Relaxed structures from a DFT study of these cases:
- a regular Si-Si bond with added F near the interface of Si4O5N2 on Si(001)
- a regular Si-Si bond near the interface of Si4O5N2 on Si(001)

They can include metastable forms and reference structures, such as a clean host or a free molecule. Learned potentials proposed many of the starting structures, and made any amorphous part.

A periodic cell (FH6N22O54Si154, net moment 1 μB), relaxed in r2SCAN:
237
Lattice="11.5491 0 0 0 11.5491 0 -0.5436 -0.5228 28.8671" pbc="T T T"
O 10.905 7.299 0.157
O 3.3 11.326 0.314
O 0.39 11.35 0.288
Si 10.295 11.42 0.485
Si 2.194 3.558 0.636
Si 9.292 3.849 0.574
O 5.148 6.025 0.585
Si 4.566 7.534 0.646
Si 4.942 11.251 0.62
Si 5.201 3.288 0.818
Si 9.46 7.449 0.996
Si 2.265 7.591 1.002
Si 1.841 11.352 1.108
Si 9.553 1.789 1.802
O 5.542 8.072 1.838
Si 9.541 9.583 1.948
Si 5.465 5.239 2.032
Si 1.78 5.526 2.001
Si 5.48 1.459 2.125
Si 1.829 1.829 2.216
Si 9.361 5.522 2.228
Si 5.523 9.664 2.283
Si 1.81 9.425 2.367
Si 7.576 1.723 3.254
Si 11.346 1.86 3.399
Si 7.376 5.612 3.415
Si 11.394 5.561 3.411
Si 7.607 9.657 3.381
Si 3.633 5.562 3.488
Si 11.329 9.459 3.5
Si 3.687 1.727 3.616
Si 3.677 9.569 3.732
Si 7.485 3.653 4.724
Si 7.486 7.616 4.697
Si 7.572 -0.062 4.811
Si 11.369 3.707 4.843
Si 11.346 7.499 4.796
Si 11.352 11.451 4.772
Si 3.685 3.69 4.898
Si 3.684 7.513 4.859
Si 3.63 11.453 5.042
Si 9.406 3.706 6.146
Si 9.399 7.533 6.121
Si 1.655 -0.109 6.244
Si 9.467 -0.101 6.184
Si 1.734 3.688 6.222
Si 5.628 3.679 6.198
Si 1.723 7.536 6.173
Si 5.625 7.558 6.17
Si 5.646 11.433 6.213
Si 5.635 5.629 7.539
Si 9.41 5.632 7.527
Si 1.697 9.476 7.521
Si 5.603 9.482 7.536
Si 9.436 9.476 7.493
Si 1.711 1.789 7.601
Si 5.611 1.78 7.579
Si 9.444 1.805 7.556
Si 1.733 5.631 7.566
Si 3.666 1.766 8.909
Si 7.523 1.782 8.923
Si 11.352 1.792 8.948
Si 3.685 5.638 8.905
Si 7.523 5.63 8.932
Si 11.343 5.637 8.915
Si 3.636 9.498 8.856
Si 7.528 9.48 8.886
Si 11.346 9.487 8.89
Si 3.646 7.601 10.244
Si -0.187 -0.154 10.29
Si 3.649 -0.161 10.26
Si 7.515 -0.153 10.263
Si -0.186 3.706 10.29
Si 3.673 3.688 10.256
Si 7.512 3.697 10.277
Si -0.187 7.592 10.264
Si 7.517 7.574 10.267
Si 5.575 -0.158 11.609
Si 9.426 -0.149 11.635
Si 1.76 3.674 11.634
Si 5.583 3.699 11.631
Si 9.431 3.656 11.622
Si 1.735 7.573 11.649
Si 9.447 7.6 11.616
Si 5.569 7.651 11.599
Si 1.753 -0.16 11.662
Si 9.481 5.622 12.863
Si 5.5 5.703 12.873
Si 5.579 1.74 12.976
Si 9.425 1.745 13.027
Si 1.742 1.762 13.041
Si 1.74 5.605 12.968
Si 9.408 9.51 13.026
Si 1.791 9.483 13.064
Si 5.624 9.54 13.061
Si 7.499 5.786 14.04
Si -0.206 5.466 14.286
Si -0.202 9.471 14.336
Si -0.204 1.692 14.402
Si 7.473 1.728 14.372
Si 3.699 1.803 14.383
Si 3.645 5.708 14.356
Si 3.738 9.52 14.472
Si 7.54 9.634 14.499
Si 7.307 3.867 15.277
Si -0.199 7.449 15.491
Si 7.499 7.559 15.587
Si 3.645 3.764 15.706
Si -0.175 -0.237 15.808
Si 3.73 -0.077 15.816
Si 11.229 3.578 15.794
Si 3.757 7.588 15.851
Si 7.616 -0.01 16.053
Si 9.039 3.858 16.74
Si 5.611 4.447 16.81
Si 9.45 7.1 16.779
H 1.732 1.75 16.938
Si 1.653 7.345 16.878
Si 1.729 3.284 16.98
Si 5.758 6.809 16.955
Si 1.77 11.236 17.044
Si 5.573 -0.036 17.315
N 9.269 5.432 17.393
F 1.741 5.825 17.428
Si 9.684 -0.045 17.472
O 8.293 2.759 17.778
O 1.265 8.189 18.208
O 5.355 10.11 18.206
N 5.647 1.345 18.444
O 6.038 3.956 18.353
N 9.76 7.624 18.421
O 10.239 1.116 18.53
O 6.275 6.98 18.508
O 9.48 10.227 18.457
Si 6.896 2.599 18.615
O 2.016 3.579 18.565
Si 9.682 5.991 18.937
Si 1.841 -0.059 19.388
O 11.098 5.402 19.448
Si 9.386 8.934 19.427
N 3.561 -0.099 19.617
O 3.397 8.673 19.58
Si 4.42 9.939 19.551
Si 1.777 8.45 19.716
Si 4.544 1.314 19.816
Si 7.129 7.059 19.888
Si 10.853 1.318 20.038
N 1.034 1.458 19.972
N 7.797 8.66 20.015
O 7.409 2.319 20.115
Si 1.927 2.997 20.071
N 8.468 5.91 20.118
N 1.199 10.039 20.176
N 3.483 2.499 20.625
O 1.33 7.101 20.592
O 7.566 -0.308 20.801
Si 0.435 5.692 20.778
O 10.369 9.036 20.77
O 5.41 9.703 20.808
O 10.552 0.006 20.924
O 10.153 2.518 20.884
H 6.133 6.837 20.936
O 1.328 4.293 20.952
Si 7.014 9.742 21.068
Si 7.064 1.178 21.239
Si -0.14 10.224 21.232
N 5.386 1.145 21.361
Si 9.015 5.644 21.723
N 10.755 5.875 22.013
H 2.947 0.465 22.119
Si 3.898 1.58 22.104
O 8.634 4.156 22.232
Si 9.268 2.674 22.26
O 8.018 1.646 22.456
O 8.099 6.696 22.55
O 7.315 9.272 22.603
O 0.449 10.418 22.738
Si 7.229 7.816 23.314
O 5.64 7.43 23.363
O 10.202 2.436 23.549
O 3.953 2.039 23.667
H 1.278 4.751 23.726
Si 10.965 6.169 23.704
O 10.806 7.755 24.058
Si 0.987 10.912 24.211
H 7.074 4.385 24.32
N 0.862 5.468 24.305
O 3.223 8.096 24.336
O 2.505 -0.065 24.386
O 9.652 5.544 24.449
O 0.069 0.587 24.719
Si 4.704 7.514 24.682
Si 3.577 1.035 24.933
N 7.837 7.749 24.916
Si 10.47 1.688 24.954
N 0.874 9.49 25.147
N 7.111 4.952 25.156
Si 8.387 6.085 25.31
Si 10.9 8.759 25.336
O 4.908 0.261 25.43
O 4.598 6.025 25.361
O 9.786 9.925 25.415
Si 2.197 8.508 25.547
O 9.179 0.93 25.577
N 5.377 8.616 25.819
O 10.93 2.825 25.991
Si 1.349 5.555 25.962
Si 7.059 8.829 26.03
N 7.268 10.551 26.019
O 3.027 1.95 26.146
Si 5.733 5.144 26.153
O 1.812 7.082 26.218
Si 8.893 11.023 26.226
O 2.479 4.475 26.386
Si 5.932 -0.085 26.657
O 10.866 7.919 26.712
O 2.963 9.386 26.655
N 5.099 3.672 26.783
N 8.867 6.149 26.938
Si 3.403 3.293 27.011
N 0.009 5.269 27.01
Si 4.457 9.1 27.171
O 6.488 1.296 27.3
Si -0.401 3.636 27.36
O 6.29 6.033 27.405
Si 10.454 6.516 27.421
O 7.455 8.379 27.547
O 9.227 11.025 27.818
Si 6.085 2.756 27.918
Si 7.622 6.791 27.939
N 5.104 10.534 27.884
O 0.735 2.83 28.169
O 4.376 7.885 28.216
O 7.451 3.443 28.446
O 9.921 3.636 28.38
H 1.202 7.322 28.516
N 3.195 2.995 28.726

A periodic cell (FH6N22O54Si154, charge -1), relaxed in r2SCAN:
237
Lattice="11.5491 0 0 0 11.5491 0 -0.5436 -0.5228 28.8671" pbc="T T T"
O 10.898 7.292 0.166
O 3.293 11.328 0.316
O 0.383 11.353 0.292
Si 10.288 11.421 0.491
Si 2.187 3.558 0.639
Si 9.286 3.846 0.579
O 5.135 6.026 0.589
Si 4.934 11.248 0.625
Si 4.557 7.536 0.653
Si 5.194 3.286 0.825
Si 9.452 7.45 1.003
Si 2.256 7.599 1.007
Si 1.834 11.356 1.113
Si 9.545 1.79 1.808
O 5.533 8.073 1.843
Si 5.456 5.24 2.036
Si 1.772 5.531 2.001
Si 9.535 9.586 1.954
Si 5.474 1.457 2.13
Si 1.822 1.833 2.22
Si 9.353 5.522 2.231
Si 5.515 9.665 2.29
Si 1.804 9.432 2.377
Si 7.568 1.729 3.26
Si 11.339 1.868 3.403
Si 7.368 5.618 3.417
Si 11.388 5.568 3.414
Si 7.6 9.663 3.388
Si 3.624 5.569 3.49
Si 11.322 9.468 3.509
Si 3.68 1.734 3.62
Si 3.671 9.577 3.742
Si 7.478 3.661 4.728
Si 7.48 7.621 4.702
Si 7.565 -0.053 4.817
Si 11.346 -0.086 4.78
Si 11.364 3.716 4.845
Si 11.339 7.507 4.802
Si 3.675 3.698 4.9
Si 3.677 7.519 4.865
Si 3.624 -0.084 5.049
Si 9.401 3.719 6.147
Si 9.392 7.542 6.127
Si 5.64 -0.098 6.222
Si 9.46 -0.085 6.191
Si 1.727 3.699 6.226
Si 5.618 3.692 6.198
Si 1.716 7.546 6.18
Si 5.619 7.567 6.176
Si 1.65 -0.093 6.252
Si 5.627 5.638 7.545
Si 9.404 5.64 7.534
Si 1.691 9.491 7.525
Si 5.595 9.495 7.536
Si 9.431 9.491 7.493
Si 1.705 1.806 7.61
Si 5.603 1.803 7.587
Si 9.438 1.824 7.563
Si 1.726 5.641 7.573
Si 3.66 1.789 8.92
Si 7.518 1.82 8.931
Si 7.515 5.636 8.937
Si 11.338 5.649 8.924
Si 3.678 5.651 8.912
Si 3.63 9.515 8.861
Si 7.521 9.501 8.88
Si 11.34 9.504 8.892
Si 11.345 1.813 8.956
Si 7.502 -0.123 10.247
Si 3.636 7.617 10.247
Si 7.511 7.589 10.248
Si -0.194 -0.136 10.292
Si 3.644 -0.142 10.264
Si -0.19 3.724 10.307
Si 3.668 3.708 10.276
Si 7.511 3.721 10.315
Si -0.19 7.609 10.265
Si 5.575 -0.129 11.606
Si 9.405 -0.11 11.617
Si 9.432 7.619 11.599
Si 5.571 7.665 11.583
Si 1.747 -0.14 11.664
Si 1.754 3.699 11.656
Si 5.571 3.721 11.664
Si 9.441 3.696 11.662
Si 1.727 7.587 11.657
Si 5.494 5.744 12.888
Si 9.513 5.68 12.897
Si 5.555 1.749 13.005
Si 1.736 1.776 13.049
Si 9.426 1.759 13.04
Si 1.738 5.63 12.994
Si 9.369 9.54 12.979
Si 5.633 9.555 13.032
Si 1.778 9.504 13.064
Si 7.506 5.81 14.038
Si -0.264 9.505 14.281
Si -0.201 1.719 14.414
Si 7.467 1.749 14.38
Si 3.67 1.804 14.421
Si -0.184 5.526 14.352
Si 3.646 5.727 14.377
Si 3.766 9.518 14.44
Si 7.533 9.635 14.491
Si 7.309 3.895 15.281
Si -0.133 7.556 15.533
Si 7.521 7.565 15.602
Si 3.636 3.779 15.7
Si -0.188 -0.225 15.781
Si 3.677 -0.103 15.82
Si 11.236 3.592 15.794
Si 3.726 7.609 15.867
Si 7.593 -0.011 16.044
Si 9.057 3.87 16.719
Si 5.598 4.455 16.787
Si 9.499 7.118 16.786
Si 5.753 6.82 16.947
Si 1.674 8.317 16.854
H 1.76 2.101 16.995
Si 1.727 3.673 17.05
Si 1.733 10.795 16.998
F 1.576 5.369 17.086
Si 5.542 -0.055 17.304
N 9.317 5.441 17.39
Si 9.673 -0.059 17.454
O 8.288 2.769 17.759
O 5.353 10.082 18.201
O 6.023 3.943 18.333
N 5.639 1.325 18.438
N 9.796 7.618 18.438
O 1.306 7.821 18.374
O 9.496 10.208 18.447
O 10.212 1.099 18.519
O 6.287 6.963 18.503
Si 6.89 2.592 18.59
O 2.089 3.67 18.677
Si 9.732 5.982 18.94
Si 1.837 -0.148 19.338
Si 9.402 8.923 19.429
O 11.131 5.388 19.492
N 3.557 -0.139 19.598
O 3.42 8.629 19.616
Si 4.428 9.906 19.552
Si 4.537 1.279 19.81
Si 1.812 8.326 19.81
N 1.054 1.399 19.903
Si 7.151 7.036 19.872
Si 10.874 1.283 20.003
N 7.809 8.64 20.006
O 7.411 2.299 20.092
Si 1.936 2.957 20.09
N 8.495 5.897 20.112
N 1.221 9.949 20.194
N 3.479 2.436 20.662
O 7.591 -0.336 20.785
Si 0.456 5.625 20.839
O 1.38 7.026 20.771
O 10.359 9.016 20.792
O 5.425 9.689 20.809
O 10.586 -0.028 20.898
O 10.182 2.476 20.875
H 6.163 6.811 20.929
O 1.293 4.197 21.049
Si 7.029 9.719 21.055
Si 7.076 1.151 21.21
Si -0.121 10.186 21.227
N 5.402 1.099 21.35
Si 9.016 5.613 21.718
N 10.743 5.836 22.042
H 3.005 0.368 22.145
Si 3.917 1.514 22.108
Si 9.282 2.641 22.236
O 8.636 4.119 22.214
O 8.033 1.613 22.431
O 8.093 6.648 22.568
O 7.326 9.242 22.595
O 0.447 10.403 22.745
Si 7.23 7.79 23.307
O 5.636 7.417 23.367
O 10.2 2.417 23.545
O 3.957 2.001 23.667
H 1.298 4.767 23.724
Si 10.951 6.143 23.719
O 10.788 7.732 24.074
Si 0.978 10.895 24.214
H 7.071 4.37 24.334
N 0.854 5.454 24.322
O 3.217 8.083 24.343
O 2.494 -0.084 24.41
O 9.649 5.516 24.481
O 0.061 0.568 24.73
Si 4.7 7.505 24.684
Si 3.572 1.018 24.937
N 7.829 7.734 24.917
Si 10.465 1.675 24.95
N 7.104 4.939 25.169
N 0.865 9.472 25.154
Si 8.38 6.073 25.32
Si 10.891 8.742 25.343
O 4.901 0.244 25.442
O 4.593 6.018 25.369
O 9.779 9.911 25.426
O 9.174 0.921 25.58
Si 2.19 8.496 25.554
N 5.372 8.609 25.821
O 10.924 2.812 25.992
Si 1.344 5.546 25.971
Si 7.054 8.82 26.027
N 7.263 10.542 26.023
O 3.026 1.942 26.148
Si 5.726 5.136 26.162
O 1.811 7.072 26.234
Si 8.888 11.014 26.23
O 2.474 4.467 26.398
Si 5.928 -0.094 26.664
O 10.86 7.91 26.725
O 2.958 9.378 26.659
N 5.093 3.664 26.791
N 8.858 6.142 26.95
Si 3.398 3.283 27.016
N 0.001 5.26 27.018
Si 4.452 9.094 27.174
O 6.482 1.288 27.308
Si -0.409 3.625 27.359
O 6.282 6.026 27.414
Si 10.445 6.507 27.43
O 7.448 8.374 27.547
O 9.219 11.022 27.823
Si 6.078 2.749 27.925
Si 7.613 6.789 27.947
N 5.1 10.526 27.891
O 0.729 2.824 28.172
O 4.372 7.88 28.219
O 9.913 3.624 28.379
O 7.444 3.438 28.451
H 1.192 7.335 28.523
N 3.188 2.989 28.731

A periodic cell (FH6N22O54Si154, net moment 1 μB), relaxed in r2SCAN:
237
Lattice="11.5491 0 0 0 11.5491 0 -0.5436 -0.5228 28.8671" pbc="T T T"
O 10.901 7.289 0.171
O 3.294 11.326 0.316
O 0.385 11.351 0.291
Si 10.29 11.421 0.484
Si 2.188 3.554 0.644
Si 9.287 3.843 0.583
O 5.139 6.019 0.593
Si 4.934 11.237 0.632
Si 4.556 7.527 0.657
Si 5.201 3.282 0.832
Si 9.453 7.445 1.005
Si 2.253 7.596 1.004
Si 1.835 11.354 1.111
Si 9.543 1.787 1.806
O 5.523 8.066 1.854
Si 9.53 9.586 1.946
Si 5.456 5.237 2.041
Si 1.765 5.53 1.997
Si 5.471 1.451 2.134
Si 1.817 1.83 2.22
Si 9.35 5.52 2.234
Si 5.507 9.659 2.296
Si 1.799 9.429 2.373
Si 7.565 1.729 3.257
Si 11.334 1.868 3.4
Si 7.365 5.62 3.418
Si 11.383 5.569 3.413
Si 7.596 9.664 3.382
Si 3.616 5.567 3.486
Si 11.315 9.469 3.503
Si 3.675 1.735 3.617
Si 3.661 9.577 3.743
Si 7.471 3.662 4.723
Si 7.473 7.625 4.696
Si 7.558 -0.052 4.811
Si 11.336 -0.085 4.775
Si 11.356 3.717 4.843
Si 11.329 7.51 4.797
Si 3.666 3.7 4.895
Si 3.665 7.517 4.858
Si 3.612 -0.082 5.044
Si 9.392 3.722 6.143
Si 9.382 7.547 6.122
Si 1.638 -0.089 6.245
Si 5.629 -0.093 6.209
Si 9.449 -0.082 6.186
Si 1.718 3.702 6.222
Si 5.609 3.697 6.19
Si 1.706 7.549 6.173
Si 5.607 7.569 6.163
Si 5.616 5.643 7.533
Si 9.391 5.645 7.527
Si 1.677 9.495 7.515
Si 5.575 9.5 7.513
Si 9.414 9.495 7.488
Si 1.693 1.81 7.604
Si 5.592 1.808 7.575
Si 9.425 1.828 7.556
Si 1.714 5.646 7.565
Si 3.619 9.523 8.844
Si 3.651 1.794 8.909
Si 7.501 1.825 8.921
Si 11.332 1.818 8.947
Si 7.499 5.643 8.928
Si 3.668 5.66 8.901
Si 11.324 5.658 8.914
Si 7.49 9.507 8.861
Si 11.325 9.511 8.88
Si 3.632 -0.137 10.25
Si 7.47 -0.121 10.228
Si 3.624 7.628 10.23
Si 7.479 7.601 10.232
Si 11.335 -0.13 10.28
Si 3.661 3.716 10.261
Si 7.494 3.728 10.305
Si 11.343 3.732 10.292
Si 11.339 7.618 10.252
Si 1.735 -0.138 11.643
Si 5.553 -0.118 11.605
Si 9.373 -0.116 11.586
Si 1.743 3.708 11.631
Si 9.425 3.704 11.646
Si 1.715 7.608 11.634
Si 9.401 7.647 11.57
Si 5.547 7.676 11.58
Si 5.556 3.731 11.661
Si 9.47 5.708 12.852
Si 5.477 5.753 12.89
Si 1.729 1.784 13.016
Si 5.54 1.763 13.009
Si 9.382 1.754 13.001
Si 1.734 5.646 12.956
Si 5.625 9.566 13.03
Si 9.35 9.552 12.971
Si 1.767 9.515 13.053
Si 7.49 5.837 14.039
Si -0.228 1.668 14.332
Si -0.206 5.599 14.271
Si 11.274 9.524 14.265
Si 3.639 1.799 14.422
Si 7.452 1.758 14.386
Si 3.614 5.758 14.375
Si 3.754 9.532 14.43
Si 7.523 9.651 14.494
Si 7.246 3.915 15.259
Si 10.947 3.613 15.489
Si -0.148 7.583 15.531
Si 7.518 7.584 15.61
Si 3.661 3.793 15.69
Si -0.198 -0.217 15.783
Si 3.685 -0.099 15.831
Si 3.73 7.632 15.874
Si 7.594 0.002 16.053
Si 8.97 3.902 16.71
Si 5.597 4.477 16.813
Si 9.495 7.126 16.793
Si 1.672 8.334 16.85
Si 5.757 6.84 16.963
Si 1.733 10.806 17.004
H 0.924 2.678 17.054
Si 1.928 3.767 17.216
F 1.256 5.224 17.238
Si 5.551 -0.05 17.322
N 9.317 5.444 17.388
Si 9.676 -0.046 17.465
O 8.282 2.768 17.75
O 5.362 10.075 18.193
O 6.029 3.939 18.342
N 9.816 7.617 18.44
O 1.328 7.817 18.368
O 9.515 10.211 18.445
O 10.239 1.116 18.514
N 5.646 1.32 18.466
O 6.291 6.963 18.515
Si 6.895 2.585 18.605
O 2.495 3.564 18.72
Si 9.74 5.98 18.943
Si 1.871 -0.155 19.349
Si 9.42 8.925 19.432
O 11.141 5.383 19.489
N 3.585 -0.151 19.614
O 3.44 8.618 19.611
Si 4.453 9.891 19.556
Si 1.832 8.325 19.811
Si 4.58 1.25 19.868
N 1.101 1.427 19.867
Si 7.165 7.03 19.884
Si 10.915 1.307 19.994
N 7.831 8.629 20.004
O 7.444 2.284 20.093
Si 2.041 2.929 20.146
N 8.507 5.886 20.112
N 1.244 9.947 20.193
O 7.646 -0.358 20.772
N 3.53 2.375 20.772
Si 0.466 5.627 20.836
O 1.394 7.023 20.76
O 10.378 9.032 20.79
O 5.457 9.679 20.803
O 10.642 -0.007 20.883
O 10.233 2.498 20.873
H 6.175 6.807 20.938
O 1.339 4.205 20.972
Si 7.06 9.708 21.061
Si 7.14 1.126 21.214
Si -0.096 10.193 21.234
N 5.471 1.053 21.382
Si 9.03 5.604 21.723
N 10.765 5.819 22.043
H 3.138 0.248 22.207
Si 3.996 1.435 22.182
Si 9.331 2.643 22.24
O 8.654 4.107 22.209
O 8.106 1.587 22.422
O 8.108 6.647 22.559
O 7.349 9.234 22.597
O 0.47 10.408 22.747
Si 7.244 7.781 23.315
O 5.65 7.414 23.368
O 10.249 2.426 23.546
O 3.998 1.967 23.716
Si 10.966 6.132 23.728
H 1.264 4.699 23.764
O 10.805 7.72 24.073
Si 0.987 10.888 24.232
H 7.077 4.356 24.336
N 0.867 5.44 24.327
O 3.23 8.076 24.345
O 2.499 -0.092 24.435
O 9.653 5.506 24.47
O 0.069 0.561 24.74
Si 4.712 7.495 24.688
N 7.844 7.722 24.921
Si 3.581 0.992 24.985
Si 10.476 1.672 24.956
N 7.111 4.927 25.169
N 0.874 9.46 25.156
Si 8.389 6.057 25.324
Si 10.899 8.732 25.345
O 4.603 6.006 25.365
O 9.79 9.904 25.419
O 4.906 0.21 25.475
O 9.175 0.913 25.556
Si 2.203 8.487 25.556
N 5.385 8.595 25.827
O 10.92 2.807 26.003
Si 1.353 5.537 25.98
Si 7.066 8.807 26.033
N 7.275 10.53 26.029
O 3.029 1.925 26.181
Si 5.732 5.124 26.163
O 1.817 7.064 26.232
Si 8.899 11.009 26.222
O 2.482 4.455 26.399
Si 5.945 -0.113 26.689
O 10.863 7.9 26.725
O 2.971 9.369 26.661
N 5.099 3.652 26.795
Si 3.405 3.277 27.03
N 0.011 5.253 27.028
N 8.867 6.125 26.952
Si 4.464 9.08 27.18
O 6.492 1.276 27.323
Si -0.402 3.619 27.37
O 6.288 6.016 27.413
Si 10.452 6.498 27.436
O 7.463 8.36 27.55
O 9.233 11.032 27.813
Si 6.085 2.741 27.931
Si 7.62 6.773 27.948
N 5.115 10.506 27.909
O 0.739 2.814 28.172
O 4.377 7.865 28.222
O 7.452 3.436 28.448
O 9.925 3.623 28.397
H 1.192 7.337 28.52
N 3.194 2.991 28.744

A periodic cell (FH6N22O54Si154, charge +1), relaxed in r2SCAN:
237
Lattice="11.5491 0 0 0 11.5491 0 -0.5436 -0.5228 28.8671" pbc="T T T"
O 10.915 7.291 0.158
O 3.309 11.326 0.322
O 0.4 11.351 0.297
Si 10.306 11.417 0.491
Si 9.3 3.843 0.574
O 5.161 6.02 0.594
Si 4.949 11.244 0.631
Si 2.203 3.559 0.658
Si 4.575 7.527 0.654
Si 5.209 3.284 0.829
Si 9.47 7.442 0.997
Si 2.272 7.585 1.005
Si 1.85 11.351 1.115
Si 9.56 1.786 1.806
O 5.544 8.065 1.85
Si 9.55 9.577 1.947
Si 5.477 5.235 2.039
Si 1.788 5.526 2.013
Si 5.487 1.454 2.135
Si 1.838 1.826 2.23
Si 9.373 5.516 2.229
Si 5.528 9.658 2.29
Si 1.817 9.421 2.369
Si 7.584 1.72 3.258
Si 11.351 1.858 3.405
Si 7.388 5.608 3.416
Si 11.401 5.557 3.417
Si 7.616 9.652 3.379
Si 3.643 5.559 3.495
Si 11.335 9.454 3.5
Si 3.697 1.724 3.627
Si 3.681 9.566 3.736
Si 7.493 3.65 4.726
Si 7.494 7.613 4.694
Si 7.579 -0.068 4.809
Si 11.374 3.704 4.85
Si 11.352 7.496 4.795
Si 11.356 11.445 4.773
Si 3.692 3.689 4.907
Si 3.689 7.51 4.861
Si 3.634 11.448 5.046
Si 9.405 7.53 6.117
Si 1.658 -0.114 6.244
Si 9.47 -0.109 6.184
Si 1.739 3.686 6.227
Si 5.638 3.678 6.204
Si 9.409 3.705 6.152
Si 1.727 7.533 6.172
Si 5.632 7.555 6.165
Si 5.653 11.426 6.21
Si 5.641 5.634 7.539
Si 9.411 5.636 7.528
Si 1.699 9.472 7.519
Si 5.607 9.475 7.53
Si 9.439 9.468 7.491
Si 1.714 1.784 7.6
Si 5.617 1.772 7.575
Si 9.445 1.797 7.554
Si 1.735 5.632 7.567
Si 3.64 9.492 8.849
Si 3.672 1.758 8.902
Si 7.526 1.771 8.923
Si 11.352 1.784 8.943
Si 3.69 5.642 8.902
Si 7.526 5.645 8.936
Si 11.344 5.641 8.914
Si 7.529 9.468 8.88
Si 11.348 9.482 8.887
Si 3.68 3.684 10.24
Si 3.648 7.603 10.245
Si -0.187 -0.16 10.287
Si 3.656 -0.169 10.252
Si 7.518 -0.174 10.256
Si -0.189 3.704 10.274
Si 7.508 3.7 10.255
Si -0.189 7.593 10.268
Si 7.51 7.584 10.29
Si 1.758 -0.173 11.649
Si 5.58 -0.183 11.6
Si 9.425 -0.166 11.631
Si 1.761 3.669 11.607
Si 5.589 3.7 11.614
Si 9.422 3.664 11.595
Si 1.735 7.575 11.646
Si 9.451 7.629 11.632
Si 5.552 7.657 11.625
Si 9.445 5.629 12.836
Si 5.614 1.73 12.93
Si 1.74 5.593 12.941
Si 5.483 5.689 12.878
Si 9.388 1.75 12.984
Si 1.763 1.758 13.006
Si 1.795 9.481 13.069
Si 5.612 9.547 13.099
Si 9.429 9.529 13.078
Si 7.481 5.796 14.041
Si -0.221 5.502 14.229
Si -0.218 1.635 14.313
Si 3.743 1.766 14.32
Si 7.47 1.718 14.376
Si 3.617 5.679 14.362
Si -0.159 9.487 14.393
Si 3.708 9.51 14.51
Si 7.538 9.642 14.527
Si 7.243 3.866 15.251
Si -0.2 7.431 15.51
Si 10.976 3.544 15.569
Si 7.491 7.558 15.599
Si 3.682 3.693 15.673
Si -0.158 -0.167 15.843
Si 3.729 -0.048 15.821
Si 3.746 7.547 15.86
Si 7.616 -0.003 16.081
H 0.573 3.538 16.709
Si 8.933 3.872 16.743
Si 5.596 4.445 16.826
Si 9.442 7.092 16.786
Si 1.654 7.273 16.888
Si 5.752 6.806 16.971
Si 1.766 0.41 17.059
Si 2.034 2.823 17.097
Si 5.565 -0.018 17.337
N 9.261 5.418 17.396
Si 9.693 -0.014 17.512
F 1.714 5.777 17.486
O 8.267 2.746 17.785
O 1.314 8.257 18.134
O 5.329 10.121 18.206
O 6.031 3.955 18.362
N 9.766 7.615 18.422
N 5.631 1.35 18.48
O 6.276 6.975 18.517
O 9.508 10.227 18.455
O 10.263 1.136 18.575
Si 6.88 2.595 18.646
O 2.217 3.415 18.591
Si 9.674 5.981 18.944
Si 1.845 0.008 19.423
O 11.091 5.385 19.44
Si 9.398 8.932 19.428
O 3.391 8.689 19.592
Si 4.42 9.948 19.571
N 3.559 -0.092 19.65
Si 1.768 8.485 19.671
Si 4.558 1.307 19.88
Si 7.131 7.064 19.902
N 7.807 8.664 20.012
Si 10.853 1.34 20.101
N 1.034 1.49 20.072
O 7.409 2.322 20.137
N 8.463 5.907 20.122
N 1.172 10.079 20.102
Si 1.975 2.988 20.154
O 1.3 7.136 20.53
N 3.513 2.484 20.722
O 7.593 -0.306 20.799
Si 0.432 5.715 20.759
O 10.386 9.04 20.762
O 5.428 9.709 20.807
O 10.145 2.543 20.92
O 1.366 4.338 20.907
H 6.13 6.851 20.946
O 10.545 0.016 20.964
Si 7.032 9.747 21.074
Si -0.129 10.233 21.224
Si 7.088 1.171 21.265
N 5.414 1.116 21.404
Si 9.017 5.653 21.733
N 10.764 5.877 22.006
H 3.01 0.416 22.176
Si 3.939 1.547 22.177
O 8.618 4.173 22.249
Si 9.263 2.698 22.3
O 8.031 1.647 22.481
O 8.109 6.723 22.538
O 7.328 9.283 22.607
O 0.517 10.393 22.707
Si 7.237 7.827 23.325
O 5.65 7.44 23.367
O 10.201 2.473 23.581
O 3.976 2.029 23.724
H 1.25 4.715 23.745
Si 10.974 6.172 23.705
O 10.815 7.758 24.049
Si 1.003 10.899 24.203
H 7.072 4.389 24.316
N 0.869 5.467 24.305
O 3.233 8.096 24.34
O 2.51 -0.069 24.413
O 9.653 5.548 24.436
O 0.058 0.57 24.661
Si 4.713 7.513 24.69
N 7.847 7.749 24.922
Si 3.582 1.019 24.981
Si 10.484 1.681 24.962
N 0.881 9.483 25.145
N 7.115 4.949 25.156
Si 8.392 6.081 25.313
Si 10.906 8.754 25.337
O 4.606 6.021 25.36
O 9.795 9.922 25.417
O 4.914 0.241 25.459
O 9.194 0.927 25.587
Si 2.205 8.503 25.553
N 5.387 8.611 25.829
O 10.979 2.795 26.004
Si 1.356 5.549 25.965
Si 7.067 8.825 26.042
N 7.279 10.546 26.031
O 3.028 1.933 26.189
Si 5.737 5.138 26.157
O 1.818 7.076 26.218
Si 8.905 11.018 26.234
O 2.483 4.463 26.386
Si 5.947 -0.093 26.68
O 10.873 7.906 26.706
O 2.97 9.379 26.664
N 5.103 3.667 26.791
N 8.874 6.139 26.939
Si 3.408 3.291 27.029
N 0.015 5.258 27.011
Si 4.464 9.094 27.181
O 6.5 1.291 27.315
Si -0.386 3.624 27.368
O 6.295 6.028 27.407
Si 10.461 6.506 27.422
O 7.467 8.37 27.556
O 9.24 11.021 27.824
Si 6.09 2.753 27.926
Si 7.629 6.781 27.943
N 5.116 10.523 27.901
O 0.741 2.829 28.197
O 4.383 7.878 28.225
O 9.917 3.621 28.364
O 7.45 3.447 28.46
H 1.209 7.313 28.518
N 3.201 3.003 28.745
